Relaxed structures from a DFT study of these cases:
- the reaction C2H3O2* + H2O → AcOH + OH* at a full inhibitor layer of acetic acid (bound by AcOH → C2H3O2* + ½ H2; 6.7 per nm²) on bare Cu(111)
- H2O adsorbed on a full inhibitor layer of acetic acid (bound by AcOH → C2H3O2* + ½ H2; 6.7 per nm²) on bare Cu(111)

They can include metastable forms and reference structures, such as a clean host or a free molecule. Learned potentials proposed many of the starting structures, and made any amorphous part.

A slab (C20Cu108H32O21), relaxed in r2SCAN+rVV10 with the first 54 atoms held:
181
Lattice="13.0813 0 0 -6.5407 11.3288 0 0 0 27.5" pbc="T T F"
Cu 2.907 0 6
Cu 7.267 0 6
Cu 11.628 0 6
Cu 0.727 1.259 6
Cu 5.087 1.259 6
Cu 9.448 1.259 6
Cu -1.454 2.518 6
Cu 2.907 2.518 6
Cu 7.267 2.518 6
Cu 0.727 3.776 6
Cu 5.087 3.776 6
Cu 9.448 3.776 6
Cu -1.454 5.035 6
Cu 2.907 5.035 6
Cu 7.267 5.035 6
Cu -3.634 6.294 6
Cu 0.727 6.294 6
Cu 5.087 6.294 6
Cu -1.454 7.553 6
Cu 2.907 7.553 6
Cu 7.267 7.553 6
Cu -3.634 8.811 6
Cu 0.727 8.811 6
Cu 5.087 8.811 6
Cu -5.814 10.07 6
Cu -1.453 10.07 6
Cu 2.907 10.07 6
Cu 1.454 0 8.055
Cu 5.814 0 8.055
Cu 10.174 0 8.055
Cu -0.727 1.259 8.055
Cu 3.634 1.259 8.055
Cu 7.994 1.259 8.055
Cu 1.454 2.518 8.055
Cu 5.814 2.518 8.055
Cu 10.174 2.518 8.055
Cu -0.727 3.776 8.055
Cu 3.634 3.776 8.055
Cu 7.994 3.776 8.055
Cu -2.907 5.035 8.055
Cu 1.454 5.035 8.055
Cu 5.814 5.035 8.055
Cu -0.727 6.294 8.055
Cu 3.634 6.294 8.055
Cu 7.994 6.294 8.055
Cu -2.907 7.553 8.055
Cu 1.454 7.553 8.055
Cu 5.814 7.553 8.055
Cu -5.087 8.811 8.055
Cu -0.727 8.811 8.055
Cu 3.634 8.811 8.055
Cu -2.907 10.07 8.055
Cu 1.454 10.07 8.055
Cu 5.814 10.07 8.055
Cu 6.509 1.238 10.069
Cu 10.902 1.236 10.118
Cu 2.17 1.26 10.149
Cu 8.726 2.513 10.068
Cu 6.514 3.744 10.071
Cu 2.16 3.757 10.148
Cu 10.891 3.753 10.145
Cu -0.018 4.996 10.132
Cu 4.349 5.013 10.138
Cu 8.721 5.017 10.073
Cu -2.196 6.277 10.099
Cu 2.174 6.266 10.126
Cu 6.523 6.296 10.083
Cu -0.002 7.527 10.056
Cu 4.345 7.524 10.139
Cu 8.71 7.56 10.085
Cu -2.185 8.804 10.109
Cu 2.199 8.789 10.076
Cu 6.531 8.797 10.13
Cu -0.013 10.049 10.05
Cu -4.381 10.056 10.145
Cu 4.355 10.057 10.133
Cu -2.204 11.32 10.125
Cu 2.184 11.31 10.078
Cu -0.005 2.486 10.164
Cu 4.345 2.503 10.168
Cu 6.537 11.303 10.174
Cu 7.255 2.467 12.04
Cu 7.251 4.99 12.009
Cu 0.733 8.8 12.012
Cu 0.705 11.285 12.03
Cu 9.412 1.255 12.08
Cu 0.705 6.282 12.105
Cu 9.408 6.277 12.079
Cu -1.432 7.533 12.085
Cu 7.293 7.512 12.134
Cu -3.568 8.793 12.145
Cu 5.058 8.787 12.126
Cu -1.405 10.045 12.117
Cu 2.853 10.073 12.139
Cu -3.627 11.299 12.137
Cu 0.732 1.21 12.212
Cu 5.106 1.237 12.189
Cu 2.925 2.535 12.205
Cu 11.577 2.497 12.162
Cu 0.68 3.781 12.205
Cu 5.138 3.76 12.187
Cu 9.384 3.796 12.165
Cu -1.537 5.027 12.166
Cu 2.896 5.045 12.163
Cu 5.11 6.285 12.167
Cu 2.866 7.544 12.159
Cu 7.258 9.989 12.227
Cu 5.042 11.317 12.19
O 8.294 1.662 13.756
O -0.355 7.143 13.81
O 8.459 6.712 13.881
O 2.325 9.998 14.047
O -0.831 10.148 13.995
O 5.455 1.047 14.131
O 11.338 2.379 14.131
O 5.84 3.968 14.07
O 3.004 5.026 14.112
O 5.632 6.199 14.072
O 2.441 7.755 14.061
O -3.229 8.447 14.093
O 5.03 8.802 14.058
O -3.682 11.258 14.072
O 11.34 0.148 14.156
O 0.954 1.092 14.224
O 3.106 2.79 14.162
O 8.895 3.778 14.157
O -1.625 5.347 14.186
O 7.139 9.538 14.184
O 0.503 3.705 14.302
H 0.764 2.765 14.445
C 8.495 2.662 14.541
H -0.461 3.688 14.452
C 5.882 5.103 14.632
C -0.858 6.259 14.582
C -3.909 7.516 14.575
C 2.36 8.875 14.626
C -0.93 11.237 14.637
C 1.965 0.506 14.727
C 11.341 1.261 14.725
C 3.08 3.926 14.712
C 6.046 9.161 14.696
C 8.169 2.406 15.98
C -0.454 6.327 16.024
H 7.08 2.403 16.051
C 6.303 5.147 16.074
H 7.394 5.182 16.081
H 0.632 6.217 16.063
C -3.884 7.292 16.059
C 2.253 8.87 16.128
C -0.82 11.125 16.134
C 2.128 0.489 16.22
C 11.36 1.28 16.232
C 3.104 3.96 16.218
C 5.929 9.129 16.196
H 8.516 1.413 16.261
H -3.544 6.271 16.251
H -0.705 7.311 16.422
H 1.203 8.73 16.392
H 0.215 10.888 16.385
H 3.091 0.939 16.459
H 8.185 7.384 16.452
H -3.229 8.01 16.548
H 2.823 8.038 16.539
H 5.659 8.119 16.505
H 2.594 9.817 16.542
H 5.109 9.786 16.487
H -1.449 10.303 16.478
H 10.619 0.584 16.624
H 5.437 0.726 16.622
H 12.34 0.929 16.557
H 11.182 2.281 16.618
H 3.802 3.216 16.601
H 8.585 3.169 16.633
H 2.104 3.705 16.576
H 5.982 4.256 16.608
H 3.361 4.954 16.576
H -0.935 5.545 16.607
H 5.917 6.04 16.56
H -4.384 10.779 16.553
H 1.336 1.028 16.733
H 6.847 9.444 16.685

A slab (C20Cu108H32O21), relaxed in r2SCAN+rVV10 with the first 54 atoms held:
181
Lattice="13.0813 0 0 -6.5407 11.3288 0 0 0 27.5" pbc="T T F"
Cu 2.907 0 6
Cu 7.267 0 6
Cu 11.628 0 6
Cu 0.727 1.259 6
Cu 5.087 1.259 6
Cu 9.448 1.259 6
Cu -1.454 2.518 6
Cu 2.907 2.518 6
Cu 7.267 2.518 6
Cu 0.727 3.776 6
Cu 5.087 3.776 6
Cu 9.448 3.776 6
Cu -1.454 5.035 6
Cu 2.907 5.035 6
Cu 7.267 5.035 6
Cu -3.634 6.294 6
Cu 0.727 6.294 6
Cu 5.087 6.294 6
Cu -1.454 7.553 6
Cu 2.907 7.553 6
Cu 7.267 7.553 6
Cu -3.634 8.811 6
Cu 0.727 8.811 6
Cu 5.087 8.811 6
Cu -5.814 10.07 6
Cu -1.453 10.07 6
Cu 2.907 10.07 6
Cu 1.454 0 8.055
Cu 5.814 0 8.055
Cu 10.174 0 8.055
Cu -0.727 1.259 8.055
Cu 3.634 1.259 8.055
Cu 7.994 1.259 8.055
Cu 1.454 2.518 8.055
Cu 5.814 2.518 8.055
Cu 10.174 2.518 8.055
Cu -0.727 3.776 8.055
Cu 3.634 3.776 8.055
Cu 7.994 3.776 8.055
Cu -2.907 5.035 8.055
Cu 1.454 5.035 8.055
Cu 5.814 5.035 8.055
Cu -0.727 6.294 8.055
Cu 3.634 6.294 8.055
Cu 7.994 6.294 8.055
Cu -2.907 7.553 8.055
Cu 1.454 7.553 8.055
Cu 5.814 7.553 8.055
Cu -5.087 8.811 8.055
Cu -0.727 8.811 8.055
Cu 3.634 8.811 8.055
Cu -2.907 10.07 8.055
Cu 1.454 10.07 8.055
Cu 5.814 10.07 8.055
Cu -0.008 10.049 10.044
Cu 6.508 1.238 10.062
Cu 10.898 1.242 10.14
Cu 2.162 1.257 10.15
Cu 8.728 2.506 10.069
Cu 10.898 3.745 10.149
Cu 6.502 3.762 10.062
Cu -0.008 4.989 10.149
Cu 8.715 5.004 10.067
Cu -2.194 6.257 10.075
Cu 2.153 6.25 10.136
Cu 6.525 6.294 10.085
Cu 0.002 7.508 10.067
Cu 4.354 7.526 10.116
Cu 8.713 7.561 10.075
Cu -2.193 8.812 10.09
Cu 2.192 8.799 10.073
Cu 6.529 8.797 10.123
Cu -4.382 10.049 10.136
Cu 4.358 10.067 10.133
Cu -2.195 11.323 10.114
Cu 2.186 11.326 10.083
Cu 0.007 2.481 10.181
Cu 4.343 2.498 10.175
Cu 2.177 3.767 10.164
Cu 4.332 5.02 10.162
Cu 6.537 11.311 10.193
Cu 7.232 2.484 12.007
Cu 7.244 4.982 12.027
Cu 9.42 6.262 12.033
Cu -1.458 7.525 12.037
Cu 0.705 8.784 12.02
Cu 0.707 11.301 12.026
Cu 9.38 1.277 12.129
Cu 7.298 7.52 12.119
Cu 2.869 7.55 12.07
Cu 5.05 8.799 12.12
Cu -1.405 10.023 12.098
Cu 2.829 10.084 12.122
Cu -3.609 11.292 12.102
Cu 11.58 0.001 12.207
Cu 5.12 1.226 12.209
Cu 2.928 2.52 12.201
Cu 11.611 2.506 12.183
Cu 0.721 3.754 12.2
Cu 5.114 3.759 12.189
Cu 9.382 3.771 12.153
Cu -1.524 5.026 12.154
Cu 0.656 6.293 12.186
Cu 5.132 6.292 12.17
Cu -3.559 8.783 12.165
Cu 7.262 9.979 12.214
Cu 0.746 1.179 12.294
Cu 2.909 5.074 12.263
O 8.42 6.654 13.773
O -0.74 10.058 13.947
O 8.662 1.542 13.985
O 2.636 7.661 13.995
O -3.569 11.131 14.009
O 5.604 0.96 14.127
O 11.541 2.435 14.136
O 2.907 2.746 14.14
O 0.887 3.728 14.142
O 8.831 3.775 14.083
O 5.644 3.921 14.089
O -1.724 5.354 14.082
O 5.617 6.164 14.099
O 0.142 6.595 14.1
O -3.181 8.291 14.126
O 5.016 8.848 14.068
O 7.189 9.355 14.149
O 11.327 0.21 14.191
O 2.482 10.185 14.155
O 0.979 0.79 14.282
O 2.961 5.487 14.279
H 2.623 9.226 14.355
H 3.301 10.659 14.413
C -3.941 7.389 14.538
C 8.596 2.652 14.598
C -0.77 11.14 14.611
C 2.015 0.22 14.715
C 11.431 1.35 14.744
C 1.91 3.265 14.712
C 5.671 5.04 14.669
C -0.808 5.986 14.669
C 2.787 6.638 14.725
C 6.076 9.101 14.689
H 7.06 2.61 16.01
C 8.151 2.589 16.03
C -4.057 7.098 16.003
C -0.547 11 16.091
C 2.206 0.006 16.193
C 11.424 1.38 16.248
C 1.917 3.315 16.216
C 5.801 5.037 16.169
H 9.239 6.039 16.154
C -0.852 6.056 16.172
C 2.754 6.903 16.204
C 5.985 9.077 16.192
H 0.501 10.731 16.242
H 7.993 7.273 16.307
H -4.056 10.291 16.348
H 6.862 5.09 16.419
H 3.511 7.654 16.436
H 3.043 0.623 16.521
H 8.462 1.653 16.487
H 1.615 4.305 16.545
H -0.993 7.095 16.474
H 1.783 7.332 16.454
H 5.791 8.05 16.508
H 5.137 9.687 16.502
H -1.163 10.183 16.468
H 5.771 0.598 16.615
H 10.641 0.728 16.638
H 12.383 0.987 16.589
H 11.297 2.396 16.615
H 1.177 2.606 16.59
H 2.9 3.069 16.612
H 8.519 3.441 16.598
H 5.388 4.122 16.586
H -1.65 5.436 16.57
H 0.105 5.723 16.571
H 5.305 5.906 16.594
H -3.383 7.717 16.59
H 6.896 9.435 16.661
H 1.32 0.255 16.772
H 2.931 6.003 16.787

A slab (C20Cu108H30O20), relaxed in r2SCAN+rVV10 with the first 54 atoms held:
178
Lattice="13.0813 0 0 -6.5407 11.3288 0 0 0 27.5" pbc="T T F"
Cu 2.907 0 6
Cu 7.267 0 6
Cu 11.628 0 6
Cu 0.727 1.259 6
Cu 5.087 1.259 6
Cu 9.448 1.259 6
Cu -1.454 2.518 6
Cu 2.907 2.518 6
Cu 7.267 2.518 6
Cu 0.727 3.776 6
Cu 5.087 3.776 6
Cu 9.448 3.776 6
Cu -1.454 5.035 6
Cu 2.907 5.035 6
Cu 7.267 5.035 6
Cu -3.634 6.294 6
Cu 0.727 6.294 6
Cu 5.087 6.294 6
Cu -1.454 7.553 6
Cu 2.907 7.553 6
Cu 7.267 7.553 6
Cu -3.634 8.811 6
Cu 0.727 8.811 6
Cu 5.087 8.811 6
Cu -5.814 10.07 6
Cu -1.453 10.07 6
Cu 2.907 10.07 6
Cu 1.454 0 8.055
Cu 5.814 0 8.055
Cu 10.174 0 8.055
Cu -0.727 1.259 8.055
Cu 3.634 1.259 8.055
Cu 7.994 1.259 8.055
Cu 1.454 2.518 8.055
Cu 5.814 2.518 8.055
Cu 10.174 2.518 8.055
Cu -0.727 3.776 8.055
Cu 3.634 3.776 8.055
Cu 7.994 3.776 8.055
Cu -2.907 5.035 8.055
Cu 1.454 5.035 8.055
Cu 5.814 5.035 8.055
Cu -0.727 6.294 8.055
Cu 3.634 6.294 8.055
Cu 7.994 6.294 8.055
Cu -2.907 7.553 8.055
Cu 1.454 7.553 8.055
Cu 5.814 7.553 8.055
Cu -5.087 8.811 8.055
Cu -0.727 8.811 8.055
Cu 3.634 8.811 8.055
Cu -2.907 10.07 8.055
Cu 1.454 10.07 8.055
Cu 5.814 10.07 8.055
Cu -0.009 7.532 10.049
Cu 6.52 1.232 10.082
Cu 10.901 1.238 10.135
Cu 4.342 2.5 10.128
Cu 8.735 2.501 10.083
Cu 2.154 3.741 10.083
Cu 6.544 3.741 10.078
Cu 10.896 3.754 10.145
Cu -0.022 5.001 10.122
Cu 4.362 5.018 10.076
Cu 8.694 5.006 10.087
Cu -2.185 6.272 10.072
Cu 2.16 6.289 10.089
Cu 6.519 6.284 10.125
Cu 4.352 7.541 10.139
Cu 8.693 7.558 10.083
Cu -2.207 8.804 10.123
Cu 2.2 8.801 10.081
Cu -0.015 10.046 10.051
Cu -2.203 11.323 10.112
Cu 2.181 11.307 10.114
Cu 2.166 1.25 10.152
Cu -0.002 2.488 10.168
Cu 6.533 8.796 10.151
Cu -4.383 10.05 10.159
Cu 4.363 10.062 10.155
Cu 6.54 11.312 10.187
Cu 2.897 5.035 12.017
Cu 9.436 6.264 12.01
Cu 0.729 8.784 12.008
Cu 9.42 1.244 12.129
Cu 7.279 2.431 12.064
Cu 5.119 3.761 12.088
Cu 9.411 3.794 12.149
Cu 7.249 4.981 12.122
Cu 0.707 6.292 12.102
Cu -1.44 7.539 12.07
Cu -1.449 10.042 12.106
Cu -3.612 11.294 12.137
Cu 0.691 11.252 12.074
Cu 11.593 0.003 12.212
Cu 0.763 1.245 12.249
Cu 5.086 1.281 12.161
Cu 11.618 2.519 12.174
Cu 2.924 2.564 12.178
Cu 0.718 3.799 12.171
Cu -1.515 5.031 12.174
Cu 5.022 6.274 12.167
Cu 2.851 7.518 12.157
Cu 7.277 7.475 12.166
Cu -3.611 8.751 12.194
Cu 5.073 8.778 12.163
Cu 2.867 10.044 12.169
Cu 7.261 10.016 12.23
O 6.201 4.178 13.826
O -0.358 7.187 13.789
O -0.453 10.479 13.82
O 8.387 1.705 13.856
O 11.597 2.459 14.119
O 3.116 3.309 14.058
O 9.059 3.824 14.128
O 1.087 4.272 14.07
O 4.899 5.965 14.147
O 7.761 6.94 14.054
O 2.514 7.621 14.094
O -3.417 8.135 14.097
O 5.17 8.74 14.097
O 2.474 9.869 14.09
O -3.559 11.309 14.07
O 11.425 0.225 14.16
O 1.13 1.238 14.207
O 5.438 1.266 14.153
O -1.62 5.378 14.152
O 7.157 9.768 14.19
C 5.807 0.152 14.573
C 8.649 2.735 14.577
C 2.164 3.924 14.626
C 5.596 5.026 14.577
C -0.905 6.314 14.559
C 8.796 7.392 14.632
C 2.118 0.638 14.709
C 11.549 1.351 14.714
C 2.489 8.746 14.664
C 6.152 9.222 14.717
C 8.405 2.573 16.047
H 9.46 5.951 16.003
C -0.627 6.474 16.022
C -0.559 11.239 16.043
C 2.346 4.325 16.063
C 5.766 4.847 16.054
H 2.684 5.366 16.061
C 9.02 6.951 16.052
C 2.341 0.731 16.194
C 11.651 1.362 16.216
H 7.326 2.533 16.195
H 0.453 6.451 16.161
C 2.434 8.748 16.169
C 6.105 9.116 16.217
H 0.487 10.985 16.224
H 5.454 3.838 16.327
H 6.826 4.944 16.291
H -0.981 7.455 16.346
H -1.167 10.379 16.328
H 3.322 1.181 16.354
H 8.814 1.622 16.384
H -0.479 0.904 16.486
H 5.815 8.103 16.496
H 1.394 8.627 16.479
H 5.701 0.781 16.63
H 11.608 2.378 16.603
H 8.828 3.399 16.614
H 3.097 3.71 16.552
H 1.396 4.268 16.593
H 5.187 5.584 16.606
H -1.101 5.686 16.601
H 8.073 6.885 16.585
H -3.377 7.62 16.567
H 3.012 7.914 16.565
H 2.807 9.693 16.561
H 5.335 9.795 16.585
H -4.179 11.056 16.62
H 10.862 0.749 16.651
H 1.581 1.335 16.684
H 7.062 9.379 16.664

A slab (C18Cu108H28O19), relaxed in r2SCAN+rVV10 with the first 54 atoms held:
173
Lattice="13.0813 0 0 -6.5407 11.3288 0 0 0 27.5" pbc="T T F"
Cu 2.907 0 6
Cu 7.267 0 6
Cu 11.628 0 6
Cu 0.727 1.259 6
Cu 5.087 1.259 6
Cu 9.448 1.259 6
Cu -1.454 2.518 6
Cu 2.907 2.518 6
Cu 7.267 2.518 6
Cu 0.727 3.776 6
Cu 5.087 3.776 6
Cu 9.448 3.776 6
Cu -1.454 5.035 6
Cu 2.907 5.035 6
Cu 7.267 5.035 6
Cu -3.634 6.294 6
Cu 0.727 6.294 6
Cu 5.087 6.294 6
Cu -1.454 7.553 6
Cu 2.907 7.553 6
Cu 7.267 7.553 6
Cu -3.634 8.811 6
Cu 0.727 8.811 6
Cu 5.087 8.811 6
Cu -5.814 10.07 6
Cu -1.453 10.07 6
Cu 2.907 10.07 6
Cu 1.454 0 8.055
Cu 5.814 0 8.055
Cu 10.174 0 8.055
Cu -0.727 1.259 8.055
Cu 3.634 1.259 8.055
Cu 7.994 1.259 8.055
Cu 1.454 2.518 8.055
Cu 5.814 2.518 8.055
Cu 10.174 2.518 8.055
Cu -0.727 3.776 8.055
Cu 3.634 3.776 8.055
Cu 7.994 3.776 8.055
Cu -2.907 5.035 8.055
Cu 1.454 5.035 8.055
Cu 5.814 5.035 8.055
Cu -0.727 6.294 8.055
Cu 3.634 6.294 8.055
Cu 7.994 6.294 8.055
Cu -2.907 7.553 8.055
Cu 1.454 7.553 8.055
Cu 5.814 7.553 8.055
Cu -5.087 8.811 8.055
Cu -0.727 8.811 8.055
Cu 3.634 8.811 8.055
Cu -2.907 10.07 8.055
Cu 1.454 10.07 8.055
Cu 5.814 10.07 8.055
Cu 6.515 1.241 10.073
Cu 10.899 1.232 10.136
Cu 2.165 1.25 10.141
Cu -0.008 2.489 10.148
Cu 4.345 2.497 10.14
Cu 8.729 2.498 10.087
Cu 2.16 3.745 10.085
Cu 6.543 3.745 10.079
Cu 10.883 3.731 10.098
Cu 0.003 5.017 10.084
Cu 4.363 5.022 10.086
Cu 8.69 5.004 10.078
Cu -2.197 6.296 10.053
Cu 2.172 6.278 10.122
Cu 6.528 6.291 10.127
Cu -0.006 7.523 10.075
Cu 4.352 7.546 10.138
Cu 8.693 7.567 10.084
Cu -2.203 8.816 10.122
Cu 2.176 8.797 10.11
Cu -0.015 10.033 10.067
Cu -2.195 11.316 10.128
Cu 2.197 11.307 10.097
Cu 6.535 8.798 10.156
Cu -4.379 10.061 10.158
Cu 4.359 10.056 10.157
Cu 6.536 11.311 10.181
Cu -1.501 5.026 12.029
Cu 9.433 6.257 12.005
Cu 0.707 11.27 12.012
Cu 9.421 1.245 12.134
Cu 7.293 2.435 12.072
Cu 5.144 3.742 12.095
Cu 0.67 3.796 12.127
Cu 9.437 3.817 12.149
Cu 2.93 5 12.07
Cu 7.259 4.982 12.121
Cu -1.529 7.475 12.094
Cu 0.697 8.778 12.092
Cu -1.447 10.068 12.145
Cu 11.581 0.011 12.212
Cu 0.743 1.268 12.224
Cu 5.106 1.262 12.185
Cu 11.596 2.537 12.17
Cu 2.91 2.555 12.169
Cu 0.707 6.241 12.161
Cu 5.056 6.281 12.155
Cu 2.874 7.502 12.156
Cu 7.29 7.487 12.186
Cu -3.63 8.786 12.175
Cu 5.078 8.792 12.168
Cu 2.849 10.041 12.176
Cu 7.258 10.045 12.225
Cu -3.627 11.325 12.15
O -0.18 7.636 13.481
O 6.195 4.172 13.846
O 8.392 1.778 13.855
O 2.968 3.773 13.932
O 0.812 4.374 14.039
O -0.916 10.252 14.049
O 2.94 0.101 14.09
O 5.486 1.163 14.14
O 11.553 2.495 14.126
O 9.097 3.884 14.141
O 5.005 6.041 14.129
O 7.844 6.987 14.073
O 2.635 7.595 14.096
O -3.369 8.235 14.077
O 5.199 8.79 14.1
O 2.419 9.834 14.098
O 11.414 0.259 14.156
O 1.114 1.397 14.178
H -0.479 8.181 14.223
O 7.175 9.839 14.187
C 8.672 2.796 14.584
C 1.945 4.223 14.557
C 5.621 5.059 14.577
C -4.186 7.443 14.62
C 5.63 0.031 14.668
C 2.091 0.797 14.704
C 11.528 1.384 14.716
C 2.507 8.709 14.669
C 6.179 9.279 14.716
H 2.598 5.665 15.912
H 9.568 5.915 15.894
C 2.146 4.67 15.973
C -3.869 6.944 16.002
C 8.423 2.627 16.052
C 5.724 4.875 16.061
C -0.665 11.277 16.149
C 2.316 0.948 16.185
C 11.645 1.377 16.217
H 7.342 2.627 16.196
C 2.409 8.686 16.172
C 6.147 9.151 16.216
H 3.301 1.395 16.33
H 5.4 3.866 16.323
H 6.772 4.977 16.348
H 0.371 10.964 16.299
H 8.793 1.657 16.378
H -0.48 0.92 16.47
H 2.835 4.01 16.496
H 1.193 4.741 16.492
H -3.095 7.549 16.468
H 5.993 8.101 16.471
H 1.432 8.284 16.455
H 5.714 0.907 16.635
H 1.559 1.576 16.648
H 11.601 2.386 16.62
H 8.875 3.431 16.63
H 5.123 5.615 16.584
H 8.314 6.926 16.618
H 3.173 8.019 16.573
H 2.523 9.685 16.586
H 5.293 9.714 16.597
H -1.313 10.515 16.582
H 10.863 0.753 16.65
H 7.065 9.52 16.668
H -4.208 11.29 16.65

A slab (C18Cu108H28O19), relaxed in r2SCAN+rVV10 with the first 54 atoms held:
173
Lattice="13.0813 0 0 -6.5407 11.3288 0 0 0 27.5" pbc="T T F"
Cu 2.907 0 6
Cu 7.267 0 6
Cu 11.628 0 6
Cu 0.727 1.259 6
Cu 5.087 1.259 6
Cu 9.448 1.259 6
Cu -1.454 2.518 6
Cu 2.907 2.518 6
Cu 7.267 2.518 6
Cu 0.727 3.776 6
Cu 5.087 3.776 6
Cu 9.448 3.776 6
Cu -1.454 5.035 6
Cu 2.907 5.035 6
Cu 7.267 5.035 6
Cu -3.634 6.294 6
Cu 0.727 6.294 6
Cu 5.087 6.294 6
Cu -1.454 7.552 6
Cu 2.907 7.552 6
Cu 7.267 7.552 6
Cu -3.634 8.811 6
Cu 0.727 8.811 6
Cu 5.087 8.811 6
Cu -5.814 10.07 6
Cu -1.454 10.07 6
Cu 2.907 10.07 6
Cu 1.454 0 8.056
Cu 5.814 0 8.056
Cu 10.174 0 8.056
Cu -0.727 1.259 8.056
Cu 3.634 1.259 8.056
Cu 7.994 1.259 8.056
Cu 1.454 2.518 8.056
Cu 5.814 2.518 8.056
Cu 10.174 2.518 8.056
Cu -0.727 3.776 8.056
Cu 3.634 3.776 8.056
Cu 7.994 3.776 8.056
Cu -2.907 5.035 8.056
Cu 1.454 5.035 8.056
Cu 5.814 5.035 8.056
Cu -0.727 6.294 8.056
Cu 3.634 6.294 8.056
Cu 7.994 6.294 8.056
Cu -2.907 7.552 8.056
Cu 1.454 7.552 8.056
Cu 5.814 7.552 8.056
Cu -5.087 8.811 8.056
Cu -0.727 8.811 8.056
Cu 3.634 8.811 8.056
Cu -2.907 10.07 8.056
Cu 1.454 10.07 8.056
Cu 5.814 10.07 8.056
Cu 6.523 1.231 10.087
Cu 10.895 1.23 10.139
Cu 2.166 1.252 10.14
Cu 4.345 2.506 10.127
Cu 8.73 2.496 10.091
Cu 6.546 3.741 10.078
Cu 10.886 3.729 10.1
Cu 2.157 3.75 10.085
Cu 0.003 5.012 10.081
Cu 4.365 5.028 10.085
Cu 8.691 5.002 10.079
Cu -2.198 6.294 10.054
Cu 2.175 6.279 10.12
Cu 6.529 6.29 10.128
Cu -0.011 7.525 10.073
Cu 4.353 7.548 10.142
Cu 8.692 7.566 10.084
Cu -2.202 8.813 10.118
Cu 2.181 8.796 10.111
Cu -0.004 10.031 10.071
Cu -2.195 11.324 10.112
Cu 2.178 11.305 10.124
Cu -0.008 2.486 10.153
Cu 6.536 8.799 10.155
Cu -4.38 10.061 10.152
Cu 4.359 10.059 10.158
Cu 6.536 11.313 10.182
Cu -1.503 5.027 12.027
Cu 9.428 6.253 12.008
Cu 9.416 1.242 12.143
Cu 7.294 2.435 12.076
Cu 0.67 3.789 12.135
Cu 5.145 3.76 12.087
Cu 2.934 5.004 12.069
Cu 7.262 4.982 12.118
Cu 0.716 6.221 12.137
Cu -1.55 7.489 12.105
Cu 0.713 8.764 12.088
Cu -1.463 10.058 12.11
Cu 0.686 11.248 12.082
Cu -3.613 11.321 12.138
Cu 11.591 0.015 12.215
Cu 0.758 1.261 12.234
Cu 5.082 1.304 12.16
Cu 11.6 2.534 12.173
Cu 2.903 2.561 12.158
Cu 9.441 3.812 12.151
Cu 5.06 6.288 12.16
Cu 2.883 7.504 12.168
Cu 7.296 7.49 12.185
Cu -3.63 8.789 12.174
Cu 5.089 8.795 12.172
Cu 2.866 10.039 12.177
Cu 7.266 10.046 12.22
O -0.117 7.517 13.423
O 6.232 4.196 13.833
O -0.445 10.547 13.828
O 8.39 1.775 13.874
O 2.991 3.78 13.915
O 3.002 0.05 14.078
O 11.591 2.495 14.13
O 9.126 3.873 14.147
O 0.827 4.344 14.059
O 5.017 6.045 14.139
O 7.887 6.981 14.068
O 2.635 7.617 14.118
O -3.34 8.25 14.083
O 5.236 8.779 14.105
O 2.53 9.863 14.111
O 11.469 0.259 14.163
O 5.426 1.329 14.159
O 1.191 1.369 14.184
O 7.21 9.833 14.181
H -0.144 7.581 14.382
C 5.806 0.218 14.581
C 8.693 2.791 14.596
C 1.967 4.202 14.56
C 5.645 5.065 14.576
C -4.149 7.444 14.619
C 2.164 0.754 14.701
C 11.578 1.384 14.721
C 2.583 8.741 14.686
C 6.222 9.265 14.716
H 2.628 5.623 15.938
H 9.611 5.904 15.877
C 2.181 4.625 15.982
C -3.825 6.932 15.996
C 8.472 2.625 16.07
C 5.75 4.859 16.057
C -0.572 11.303 16.051
C 2.394 0.891 16.182
C 11.708 1.38 16.221
H 7.395 2.61 16.239
C 2.536 8.732 16.193
C 6.208 9.13 16.215
H 0.451 10.973 16.234
H 3.392 1.307 16.329
H 5.432 3.844 16.299
H 6.798 4.961 16.345
H -1.244 10.491 16.34
H 8.864 1.662 16.393
H -0.405 0.943 16.466
H 2.881 3.959 16.484
H 1.235 4.675 16.515
H -3.052 7.535 16.466
H 6 8.089 16.471
H 1.555 8.378 16.521
H 5.748 0.864 16.635
H 1.655 1.538 16.649
H 11.648 2.389 16.624
H 8.924 3.436 16.636
H 5.145 5.586 16.592
H 8.359 6.908 16.614
H 3.285 8.036 16.571
H 2.708 9.729 16.593
H 5.396 9.739 16.613
H -4.162 11.23 16.642
H 10.942 0.741 16.661
H 7.153 9.447 16.651
